Relaxed structures from a DFT study of the Ge vacancy at the Lomer edge dislocation in Ge (Fd-3m)

They can include metastable forms and reference structures, such as a clean host or a free molecule. Learned potentials proposed many of the starting structures, and made any amorphous part.

The defect in the dipole's cell (Ge559, charge -1, net moment 1 μB), relaxed in r2SCAN:
559
Lattice="19.962 -20.1924 -2.0262 19.9653 20.1924 1.9898 0 0 16.0607" pbc="T T T"
Ge 19.966 -18.027 -0.018
Ge 18.055 -16.557 -0.019
Ge 22.099 -16.592 -0.021
Ge 20.47 -12.273 -0.019
Ge 24.489 -12.268 -0.024
Ge 16.565 -12.215 -0.015
Ge 12.613 -12.149 -0.012
Ge 14.615 -10.805 -0.015
Ge 18.54 -10.795 -0.017
Ge 22.485 -10.82 -0.022
Ge 26.562 -10.844 -0.025
Ge 8.645 -6.77 -0.008
Ge 12.64 -6.769 -0.012
Ge 16.509 -6.617 -0.014
Ge 20.395 -6.487 -0.02
Ge 24.433 -6.439 -0.023
Ge 28.56 -6.294 -0.027
Ge 32.657 -6.299 -0.029
Ge 10.642 -5.472 -0.01
Ge 6.783 -5.26 -0.008
Ge 14.504 -5.263 -0.012
Ge 18.349 -5.063 -0.017
Ge 22.337 -5.026 -0.02
Ge 26.405 -4.936 -0.023
Ge 34.816 -4.95 -0.031
Ge 30.61 -4.758 -0.026
Ge 9.399 -1.303 -0.009
Ge 11.894 -1.304 -0.009
Ge 5.629 -0.815 -0.003
Ge 15.666 -0.815 -0.013
Ge 1.593 -0.738 0
Ge 19.708 -0.737 -0.013
Ge 23.765 -0.664 -0.011
Ge 37.478 -0.681 -0.031
Ge 33.381 -0.539 -0.037
Ge 27.902 -0.444 0.002
Ge 19.663 -19.443 1.99
Ge 22.31 -15.156 1.984
Ge 18.313 -15.138 1.984
Ge 20.362 -13.704 1.984
Ge 24.407 -13.738 1.982
Ge 16.475 -13.588 1.988
Ge 10.64 -9.431 1.99
Ge 14.638 -9.449 1.986
Ge 18.55 -9.399 1.99
Ge 22.494 -9.364 1.984
Ge 26.568 -9.336 1.982
Ge 30.607 -9.329 1.979
Ge 8.631 -8.103 1.998
Ge 12.649 -8.104 1.992
Ge 16.566 -7.996 1.99
Ge 20.481 -7.917 1.987
Ge 24.498 -7.911 1.983
Ge 28.581 -7.816 1.981
Ge 10.644 -4.169 1.997
Ge 6.87 -3.898 1.999
Ge 14.422 -3.899 1.995
Ge 18.175 -3.641 1.989
Ge 22.168 -3.588 1.986
Ge 26.291 -3.465 1.982
Ge 34.94 -3.484 1.977
Ge 30.604 -3.216 1.98
Ge 8.873 -2.593 1.997
Ge 12.418 -2.596 1.997
Ge 5.189 -2.216 2.003
Ge 16.103 -2.217 1.992
Ge 20.056 -2.155 1.99
Ge 24.086 -2.098 1.987
Ge 37.139 -2.106 1.972
Ge 32.972 -1.952 1.975
Ge 28.249 -1.917 1.983
Ge 8.262 1.977 2.002
Ge 13.037 1.976 1.995
Ge 4.068 2.119 2.005
Ge 17.244 2.119 1.991
Ge 21.342 2.173 1.989
Ge 35.892 2.233 1.975
Ge 25.455 2.272 1.985
Ge 32.12 2.609 1.987
Ge 10.647 3.244 1.998
Ge 29.652 3.375 1.964
Ge 6.281 3.498 2.001
Ge 15.02 3.496 1.995
Ge 19.182 3.599 1.991
Ge 23.268 3.648 1.989
Ge 34.169 3.92 1.977
Ge 27.18 3.994 1.982
Ge 8.615 7.831 1.999
Ge 12.672 7.83 1.997
Ge 16.759 7.921 1.994
Ge 20.774 7.922 1.99
Ge 24.669 7.989 1.985
Ge 28.599 8.071 1.981
Ge 10.643 9.339 1.998
Ge 14.687 9.346 1.996
Ge 18.761 9.371 1.993
Ge 22.697 9.407 1.986
Ge 26.606 9.416 1.984
Ge 30.596 9.415 1.979
Ge 24.738 13.586 1.984
Ge 16.827 13.744 1.995
Ge 20.859 13.706 1.99
Ge 22.899 15.137 1.987
Ge 18.917 15.164 1.991
Ge 30.498 5.194 3.775
Ge 12.594 -12.164 3.949
Ge 29.363 1.509 3.866
Ge 32.453 6.641 3.933
Ge 20.029 -18.032 3.996
Ge 18.146 -16.551 3.996
Ge 22.137 -16.589 3.993
Ge 20.47 -12.273 3.992
Ge 24.489 -12.269 3.99
Ge 16.564 -12.216 3.994
Ge 10.643 -10.757 4.004
Ge 14.605 -10.818 3.973
Ge 18.539 -10.795 3.995
Ge 22.484 -10.821 3.99
Ge 26.562 -10.844 3.988
Ge 8.646 -6.771 4.005
Ge 12.64 -6.771 3.999
Ge 16.51 -6.617 3.996
Ge 20.395 -6.487 3.994
Ge 24.433 -6.439 3.989
Ge 28.56 -6.294 3.988
Ge 32.658 -6.299 3.985
Ge 10.643 -5.472 4.004
Ge 6.783 -5.261 4.006
Ge 14.504 -5.264 4.001
Ge 18.35 -5.063 3.996
Ge 22.338 -5.026 3.992
Ge 26.405 -4.936 3.988
Ge 34.816 -4.95 3.984
Ge 30.611 -4.758 3.985
Ge 9.399 -1.304 4.005
Ge 11.894 -1.305 4.004
Ge 5.629 -0.816 4.01
Ge 15.665 -0.815 3.997
Ge 1.593 -0.739 4.011
Ge 19.706 -0.74 3.994
Ge 23.764 -0.664 3.984
Ge 37.476 -0.682 3.976
Ge 33.38 -0.544 3.991
Ge 27.903 -0.441 3.963
Ge 7.859 0.558 4.009
Ge 13.434 0.558 4.002
Ge 3.748 0.697 4.013
Ge 17.547 0.696 3.999
Ge 21.601 0.749 3.996
Ge 25.66 0.839 3.993
Ge 35.586 0.818 3.988
Ge 31.819 1.292 4.034
Ge 10.645 4.779 4.006
Ge 6.424 4.962 4.008
Ge 14.866 4.959 4.001
Ge 18.941 5.033 3.994
Ge 22.93 5.055 3.99
Ge 26.764 5.304 3.991
Ge 34.42 5.268 3.979
Ge 8.587 6.31 4.006
Ge 12.701 6.308 4.003
Ge 16.841 6.451 3.999
Ge 20.881 6.488 3.993
Ge 24.742 6.623 3.994
Ge 28.67 6.746 3.998
Ge 18.758 10.825 4
Ge 22.696 10.801 3.994
Ge 26.597 10.762 3.988
Ge 14.685 10.852 4.003
Ge 24.672 12.213 3.991
Ge 16.755 12.275 4.001
Ge 20.765 12.279 3.997
Ge 12.671 12.372 4.004
Ge 19.094 16.599 3.999
Ge 23.08 16.556 3.995
Ge 21.2 18.041 3.995
Ge 19.674 -19.441 6.004
Ge 22.324 -15.154 6.001
Ge 18.34 -15.131 6.003
Ge 20.38 -13.698 6.002
Ge 24.416 -13.735 5.998
Ge 16.504 -13.578 6.008
Ge 14.635 -9.457 5.986
Ge 10.647 -9.423 6.012
Ge 18.551 -9.399 6.003
Ge 22.493 -9.365 5.997
Ge 26.567 -9.337 5.996
Ge 30.607 -9.33 5.994
Ge 8.631 -8.102 6.013
Ge 12.656 -8.1 6.009
Ge 16.564 -8.002 5.996
Ge 20.481 -7.917 6.001
Ge 24.496 -7.912 5.995
Ge 28.581 -7.819 5.993
Ge 10.646 -4.171 6.012
Ge 6.87 -3.899 6.014
Ge 14.423 -3.9 6.008
Ge 18.173 -3.644 6.004
Ge 22.169 -3.585 5.995
Ge 26.294 -3.456 5.984
Ge 34.95 -3.49 5.995
Ge 30.614 -3.221 5.995
Ge 8.874 -2.595 6.012
Ge 12.418 -2.597 6.012
Ge 5.19 -2.215 6.018
Ge 16.103 -2.216 6.006
Ge 20.054 -2.154 6.003
Ge 24.087 -2.091 5.993
Ge 37.141 -2.103 5.985
Ge 32.978 -1.969 5.992
Ge 28.27 -1.914 5.968
Ge 8.268 1.976 6.016
Ge 13.022 1.974 6.009
Ge 4.094 2.117 6.019
Ge 17.198 2.115 6.005
Ge 21.225 2.158 6.002
Ge 25.188 2.237 5.997
Ge 36.035 2.224 5.99
Ge 28.847 2.589 5.995
Ge 32.347 2.623 6.002
Ge 10.644 3.241 6.012
Ge 6.294 3.499 6.016
Ge 14.995 3.496 6.009
Ge 19.115 3.601 6.005
Ge 23.104 3.642 6.003
Ge 26.862 3.925 5.992
Ge 34.357 3.91 5.991
Ge 30.579 4.216 5.971
Ge 8.616 7.831 6.014
Ge 12.673 7.829 6.011
Ge 16.76 7.92 6.007
Ge 20.778 7.918 6.001
Ge 24.672 7.99 6.002
Ge 28.616 8.099 5.99
Ge 10.644 9.338 6.012
Ge 14.687 9.345 6.009
Ge 18.763 9.368 6.005
Ge 22.698 9.406 6.002
Ge 26.604 9.418 5.992
Ge 24.738 13.587 5.997
Ge 16.827 13.744 6.009
Ge 20.858 13.706 6.005
Ge 22.899 15.138 6.002
Ge 18.917 15.164 6.006
Ge 20.036 -18.031 8.012
Ge 22.142 -16.588 8.009
Ge 18.155 -16.548 8.012
Ge 20.481 -12.268 8.011
Ge 24.494 -12.266 8.006
Ge 16.579 -12.208 8.016
Ge 12.649 -12.089 8.019
Ge 10.641 -10.758 8.02
Ge 14.65 -10.766 8.017
Ge 18.551 -10.789 8.015
Ge 22.492 -10.816 8.008
Ge 26.564 -10.842 8.005
Ge 8.647 -6.772 8.022
Ge 12.646 -6.769 8.017
Ge 16.501 -6.633 8.015
Ge 20.395 -6.487 8.008
Ge 24.432 -6.439 8
Ge 28.558 -6.299 8.002
Ge 32.659 -6.304 8.001
Ge 10.645 -5.475 8.02
Ge 6.784 -5.262 8.021
Ge 14.508 -5.262 8.017
Ge 18.343 -5.073 8.012
Ge 22.337 -5.024 8.005
Ge 34.818 -4.956 8
Ge 26.405 -4.936 7.994
Ge 30.609 -4.767 7.998
Ge 9.399 -1.306 8.02
Ge 11.893 -1.308 8.02
Ge 5.632 -0.817 8.026
Ge 15.658 -0.819 8.014
Ge 1.599 -0.741 8.028
Ge 19.692 -0.746 8.012
Ge 23.739 -0.683 8.007
Ge 37.483 -0.686 7.995
Ge 27.841 -0.548 8.005
Ge 33.377 -0.545 7.998
Ge 7.862 0.559 8.024
Ge 13.428 0.558 8.017
Ge 3.755 0.698 8.027
Ge 17.535 0.697 8.013
Ge 21.577 0.749 8.011
Ge 25.615 0.834 8.005
Ge 35.604 0.827 7.998
Ge 29.359 1.322 8.01
Ge 31.848 1.324 8.003
Ge 10.644 4.779 8.02
Ge 6.429 4.962 8.023
Ge 14.859 4.96 8.017
Ge 18.927 5.036 8.012
Ge 22.907 5.061 8.009
Ge 26.748 5.277 8.002
Ge 34.46 5.271 7.997
Ge 30.602 5.472 8.004
Ge 8.589 6.311 8.022
Ge 12.697 6.31 8.019
Ge 16.833 6.454 8.016
Ge 20.868 6.494 8.012
Ge 24.738 6.619 8.008
Ge 28.614 6.783 8.006
Ge 32.589 6.775 7.996
Ge 18.758 10.823 8.014
Ge 22.695 10.801 8.009
Ge 26.597 10.764 8
Ge 14.685 10.851 8.017
Ge 24.671 12.213 8.003
Ge 16.755 12.274 8.015
Ge 20.764 12.278 8.011
Ge 12.671 12.37 8.018
Ge 19.096 16.601 8.013
Ge 23.082 16.557 8.01
Ge 21.202 18.043 8.009
Ge 19.674 -19.441 10.019
Ge 22.324 -15.154 10.018
Ge 18.341 -15.131 10.021
Ge 20.381 -13.697 10.018
Ge 24.416 -13.735 10.014
Ge 16.503 -13.579 10.024
Ge 14.634 -9.457 10.048
Ge 10.647 -9.422 10.028
Ge 18.552 -9.396 10.025
Ge 22.496 -9.361 10.017
Ge 26.567 -9.337 10.013
Ge 30.606 -9.33 10.01
Ge 8.631 -8.101 10.032
Ge 12.656 -8.098 10.027
Ge 16.564 -8.001 10.036
Ge 20.483 -7.913 10.021
Ge 24.5 -7.906 10.015
Ge 28.58 -7.818 10.012
Ge 10.645 -4.172 10.028
Ge 6.87 -3.9 10.03
Ge 14.421 -3.902 10.027
Ge 18.169 -3.647 10.019
Ge 22.16 -3.594 10.016
Ge 26.272 -3.489 10.012
Ge 34.945 -3.49 10.007
Ge 30.609 -3.236 10.01
Ge 8.873 -2.595 10.027
Ge 12.417 -2.598 10.027
Ge 5.19 -2.216 10.033
Ge 16.1 -2.217 10.023
Ge 20.048 -2.159 10.019
Ge 24.075 -2.102 10.016
Ge 37.142 -2.106 10.002
Ge 28.24 -1.968 10.012
Ge 32.974 -1.962 10.006
Ge 8.27 1.975 10.031
Ge 13.019 1.974 10.025
Ge 4.098 2.117 10.035
Ge 17.191 2.115 10.021
Ge 21.214 2.158 10.018
Ge 25.169 2.228 10.016
Ge 36.045 2.227 10.004
Ge 28.829 2.605 10.008
Ge 32.372 2.602 10.011
Ge 10.643 3.243 10.028
Ge 6.297 3.5 10.031
Ge 14.99 3.498 10.025
Ge 19.107 3.603 10.021
Ge 23.092 3.644 10.019
Ge 26.837 3.923 10.012
Ge 34.368 3.915 10.007
Ge 30.599 4.178 10.009
Ge 8.617 7.832 10.03
Ge 12.671 7.83 10.027
Ge 16.756 7.922 10.024
Ge 20.769 7.922 10.019
Ge 24.665 7.988 10.015
Ge 28.594 8.112 10.012
Ge 10.644 9.339 10.028
Ge 14.685 9.346 10.026
Ge 18.758 9.371 10.023
Ge 22.694 9.407 10.017
Ge 26.59 9.433 10.014
Ge 24.74 13.584 10.013
Ge 16.829 13.74 10.026
Ge 20.858 13.707 10.02
Ge 22.9 15.136 10.016
Ge 18.917 15.165 10.02
Ge 20.03 -18.031 12.027
Ge 18.146 -16.551 12.027
Ge 22.137 -16.589 12.024
Ge 20.47 -12.272 12.03
Ge 24.489 -12.268 12.023
Ge 16.563 -12.216 12.037
Ge 10.642 -10.756 12.035
Ge 18.539 -10.795 12.032
Ge 22.485 -10.819 12.025
Ge 26.561 -10.844 12.021
Ge 8.646 -6.77 12.04
Ge 12.64 -6.77 12.037
Ge 16.511 -6.615 12.037
Ge 20.397 -6.484 12.029
Ge 24.433 -6.438 12.028
Ge 28.559 -6.298 12.02
Ge 32.659 -6.303 12.017
Ge 10.643 -5.472 12.036
Ge 6.783 -5.26 12.038
Ge 14.505 -5.263 12.036
Ge 18.35 -5.061 12.032
Ge 22.339 -5.022 12.03
Ge 34.817 -4.953 12.014
Ge 26.406 -4.936 12.031
Ge 30.61 -4.766 12.021
Ge 9.399 -1.306 12.035
Ge 11.893 -1.307 12.035
Ge 5.632 -0.817 12.041
Ge 15.658 -0.818 12.03
Ge 1.599 -0.742 12.044
Ge 19.691 -0.747 12.027
Ge 23.739 -0.683 12.026
Ge 37.483 -0.686 12.01
Ge 27.841 -0.549 12.02
Ge 33.377 -0.545 12.016
Ge 7.861 0.559 12.039
Ge 13.428 0.558 12.032
Ge 3.755 0.698 12.043
Ge 17.535 0.697 12.029
Ge 21.577 0.749 12.025
Ge 25.615 0.834 12.026
Ge 35.604 0.827 12.01
Ge 29.359 1.32 12.006
Ge 31.848 1.325 12.018
Ge 10.644 4.779 12.037
Ge 6.429 4.963 12.04
Ge 14.859 4.96 12.033
Ge 18.927 5.036 12.03
Ge 22.907 5.061 12.028
Ge 26.748 5.277 12.024
Ge 34.459 5.271 12.018
Ge 30.601 5.472 12.014
Ge 8.589 6.312 12.037
Ge 12.697 6.31 12.035
Ge 16.833 6.454 12.032
Ge 20.867 6.494 12.028
Ge 24.738 6.618 12.021
Ge 28.613 6.783 12.017
Ge 32.588 6.774 12.02
Ge 18.759 10.823 12.032
Ge 22.694 10.802 12.024
Ge 26.596 10.766 12.027
Ge 14.685 10.85 12.034
Ge 24.67 12.215 12.024
Ge 16.756 12.272 12.033
Ge 20.764 12.28 12.027
Ge 12.671 12.369 12.035
Ge 19.097 16.598 12.029
Ge 23.082 16.555 12.025
Ge 21.203 18.041 12.025
Ge 12.589 -12.167 12.09
Ge 14.601 -10.82 12.06
Ge 19.665 -19.442 14.033
Ge 22.308 -15.156 14.034
Ge 18.311 -15.138 14.04
Ge 20.361 -13.705 14.036
Ge 24.406 -13.738 14.031
Ge 16.472 -13.588 14.042
Ge 10.64 -9.431 14.049
Ge 14.637 -9.449 14.047
Ge 18.55 -9.398 14.038
Ge 22.493 -9.365 14.032
Ge 26.567 -9.337 14.029
Ge 30.606 -9.33 14.025
Ge 8.63 -8.103 14.046
Ge 12.648 -8.104 14.044
Ge 16.566 -7.996 14.041
Ge 20.48 -7.917 14.035
Ge 24.497 -7.912 14.032
Ge 28.581 -7.818 14.028
Ge 10.645 -4.168 14.044
Ge 6.87 -3.897 14.046
Ge 14.423 -3.898 14.043
Ge 18.176 -3.638 14.039
Ge 22.17 -3.583 14.038
Ge 26.296 -3.456 14.04
Ge 34.949 -3.488 14.021
Ge 30.615 -3.222 14.025
Ge 8.873 -2.592 14.044
Ge 12.418 -2.595 14.044
Ge 5.189 -2.214 14.049
Ge 16.103 -2.214 14.039
Ge 20.057 -2.15 14.039
Ge 24.088 -2.09 14.041
Ge 37.141 -2.102 14.02
Ge 32.977 -1.967 14.021
Ge 8.269 1.976 14.047
Ge 13.022 1.974 14.041
Ge 17.198 2.115 14.037
Ge 21.224 2.158 14.034
Ge 25.187 2.236 14.034
Ge 36.035 2.226 14.018
Ge 28.845 2.589 14.018
Ge 32.346 2.624 14.02
Ge 10.644 3.241 14.044
Ge 6.294 3.499 14.047
Ge 14.995 3.497 14.041
Ge 19.115 3.601 14.038
Ge 23.104 3.642 14.035
Ge 26.861 3.925 14.033
Ge 34.356 3.909 14.024
Ge 30.577 4.215 14.044
Ge 8.615 7.831 14.046
Ge 12.672 7.829 14.043
Ge 16.76 7.92 14.041
Ge 20.776 7.919 14.038
Ge 24.669 7.99 14.028
Ge 28.613 8.103 14.031
Ge 10.643 9.338 14.045
Ge 14.687 9.345 14.042
Ge 18.762 9.368 14.04
Ge 22.697 9.407 14.031
Ge 26.601 9.42 14.035
Ge 24.737 13.588 14.032
Ge 16.829 13.743 14.04
Ge 20.858 13.707 14.037
Ge 22.898 15.139 14.034
Ge 18.916 15.166 14.038
Ge 28.27 -1.914 14.057
Ge 4.094 2.117 14.051
Ge 13.434 0.559 16.047
Ge 17.549 0.697 16.044
Ge 21.604 0.751 16.042
Ge 25.661 0.838 16.039
Ge 35.589 0.821 16.02
Ge 31.821 1.297 15.993
Ge 14.865 4.959 16.049
Ge 18.939 5.034 16.048
Ge 22.926 5.055 16.048
Ge 26.758 5.304 16.035
Ge 34.416 5.267 16.036
Ge 16.84 6.451 16.049
Ge 20.879 6.489 16.048
Ge 24.737 6.624 16.036
Ge 28.661 6.751 16.021
Ge 18.757 10.825 16.046
Ge 22.695 10.801 16.039
Ge 26.596 10.762 16.041
Ge 14.685 10.852 16.049
Ge 24.671 12.213 16.038
Ge 16.754 12.276 16.048
Ge 20.765 12.278 16.042
Ge 19.096 16.602 16.046
Ge 23.081 16.558 16.043
Ge 21.202 18.044 16.042
Ge 7.859 0.56 16.055
Ge 3.749 0.698 16.058
Ge 29.364 1.504 16.144
Ge 10.644 4.779 16.051
Ge 6.423 4.962 16.055
Ge 8.586 6.31 16.053
Ge 12.7 6.308 16.051
Ge 32.446 6.635 16.086
Ge 12.671 12.371 16.051
Ge 30.481 5.195 16.238
